Relaxed structures: Pm-3m LuMg(110) on C2/m SrBi2O4(100)

4 cells of LuMg(110) on 3 of SrBi2O4(100), with [001] along [011]; the film is strained by +1.3% and −0.4% in the plane and +0.0% along its normal. The learned potential PET-MAD placed the film on the substrate, for up to three pairs of terminations. DFT then relaxed up to 6 Å on each side of the interface, with the rest of the substrate held and the rest of the film rigid, and the same atoms of each slab alone.

The interface (24 Bi, 20 Lu, 20 Mg, 48 O and 12 Sr atoms), relaxed in r2SCAN+rVV10:
124
Lattice="4.3374 6.0357 0 -8.6748 6.0357 0 0 0 43.2" pbc="T T F"
Bi -2.168 3.102 6.82
Bi 2.169 3.102 6.82
Bi -2.168 9.137 6.82
O -4.334 3.734 7.118
O 0.003 3.734 7.118
O -4.334 9.77 7.118
O -6.504 5.21 7.164
O -2.167 5.21 7.164
O 2.171 5.21 7.164
Bi -4.338 5.894 7.246
Bi -0.001 5.894 7.246
Bi -4.338 11.93 7.246
O -2.166 2.382 8.715
O -6.504 8.418 8.715
O -2.166 8.418 8.715
O -4.337 5.843 9.259
O 0.001 5.843 9.259
O -4.337 11.879 9.259
Sr -4.336 3.428 9.879
Sr 0.001 3.428 9.879
Sr -4.336 9.464 9.879
Sr -6.505 6.593 10.4
Sr -2.167 6.593 10.4
Sr 2.17 6.593 10.4
O -2.169 4.189 11.028
O 2.169 4.189 11.028
O -2.169 10.224 11.028
O 0 1.597 11.568
O -4.337 7.633 11.568
O 0 7.633 11.568
Bi -2.169 4.112 13.043
Bi 2.169 4.112 13.043
Bi -2.169 10.148 13.043
O -4.337 4.797 13.19
O 0 4.797 13.19
O -6.506 6.28 13.196
O -2.169 6.28 13.196
O 2.169 6.28 13.196
O -4.337 10.832 13.19
Bi 0 0.891 13.482
Bi -4.337 6.927 13.482
Bi 0 6.927 13.482
Bi -4.337 3.786 16.371
Bi 0 3.786 16.371
Bi -4.337 9.822 16.371
O -2.169 4.433 16.658
O 2.169 4.433 16.658
O -4.337 5.916 16.664
O 0 5.916 16.664
O -2.169 10.468 16.658
O -4.337 11.951 16.664
Bi -6.506 6.6 16.81
Bi -2.169 6.6 16.81
Bi 2.169 6.6 16.81
O -4.337 3.08 18.285
O 0 3.08 18.285
O -4.337 9.115 18.285
O 2.176 6.443 18.802
O -6.534 6.627 18.838
O -2.145 6.577 18.833
Sr 2.198 4.031 19.405
Sr -2.203 10.226 19.425
Sr -2.157 4.174 19.505
Sr -4.309 7.246 19.942
Sr 0.074 7.212 19.913
Sr -0.109 1.228 20.023
O -4.368 4.901 20.539
O -4.454 10.952 20.546
O 0.175 4.801 20.594
O -2.257 2.222 20.958
O -2.719 8.669 21.398
O -5.788 8.523 21.617
O -6.512 5.563 22.285
Bi -4.138 10.018 22.317
O -2.184 5.41 22.398
O 0.036 2.023 22.528
Bi -4.562 4.584 22.547
O -0.024 7.066 22.484
Bi 0.03 4.866 22.62
Bi -2.147 1.912 22.976
Bi -6.694 7.49 23.278
O 2.326 5.824 23.423
Bi -2.036 7.296 23.416
O -4.303 6.383 23.874
Lu 2.486 5.606 25.427
Lu -4.051 5.769 25.803
Lu 0.557 2.511 26.029
Mg -7.318 5.47 26.035
Mg -0.796 5.541 26.022
Mg -2.771 2.721 26.087
Mg -4.934 8.823 26.077
Lu -1.648 8.565 26.266
Mg -0.645 0.871 28.489
Mg 1.74 4.155 28.516
Lu -1.525 3.98 28.646
Mg -4.766 4.146 28.645
Mg -2.773 6.911 28.635
Lu -6.05 7.095 28.575
Lu 0.455 7.089 28.598
Lu -3.683 9.996 28.697
Mg -2.746 2.556 31.252
Lu 0.507 2.556 31.252
Mg -7.084 5.574 31.252
Lu -3.831 5.574 31.252
Mg -0.578 5.574 31.252
Lu 2.675 5.574 31.252
Mg -4.915 8.592 31.252
Lu -1.662 8.592 31.252
Mg -0.57 1.042 33.778
Mg -4.907 4.06 33.778
Mg 1.599 4.06 33.778
Mg -2.738 7.078 33.778
Lu -1.659 4.061 33.909
Lu -5.996 7.079 33.909
Lu 0.51 7.079 33.909
Lu -3.827 10.097 33.909
Lu 0.511 2.558 36.289
Lu -3.827 5.576 36.289
Lu 2.68 5.576 36.289
Lu -1.658 8.594 36.289
Mg -2.741 2.558 36.514
Mg -7.079 5.575 36.514
Mg -0.573 5.575 36.514
Mg -4.91 8.593 36.514

The strained slab of Pm-3m LuMg(110) alone (20 Lu and 20 Mg atoms), relaxed in r2SCAN+rVV10:
40
Lattice="4.3374 6.0357 0 -8.6748 6.0357 0 0 0 24" pbc="T T F"
Mg -2.731 2.666 6.582
Mg -7.068 5.684 6.582
Mg -0.562 5.684 6.581
Mg -4.899 8.701 6.582
Lu 0.523 2.666 6.91
Lu -3.815 5.684 6.91
Lu 2.691 5.683 6.91
Lu -1.646 8.701 6.91
Lu -1.646 4.174 9.253
Lu -5.983 7.192 9.253
Lu 0.523 7.192 9.253
Lu -3.814 10.21 9.253
Mg -0.561 1.156 9.457
Mg -4.898 4.174 9.457
Mg 1.608 4.174 9.457
Mg -2.729 7.192 9.457
Mg -2.737 2.67 12.003
Lu 0.516 2.67 12.003
Mg -7.074 5.688 12.003
Lu -3.821 5.688 12.003
Mg -0.568 5.688 12.003
Lu 2.685 5.688 12.003
Mg -4.905 8.706 12.003
Lu -1.652 8.706 12.003
Mg -0.56 1.156 14.529
Mg -4.897 4.174 14.529
Mg 1.609 4.174 14.529
Mg -2.729 7.192 14.529
Lu -1.649 4.175 14.66
Lu -5.986 7.193 14.66
Lu 0.52 7.193 14.66
Lu -3.818 10.21 14.66
Lu 0.521 2.672 17.039
Lu -3.817 5.689 17.039
Lu 2.689 5.69 17.039
Lu -1.648 8.707 17.039
Mg -2.732 2.671 17.265
Mg -7.069 5.689 17.265
Mg -0.563 5.689 17.265
Mg -4.9 8.707 17.265
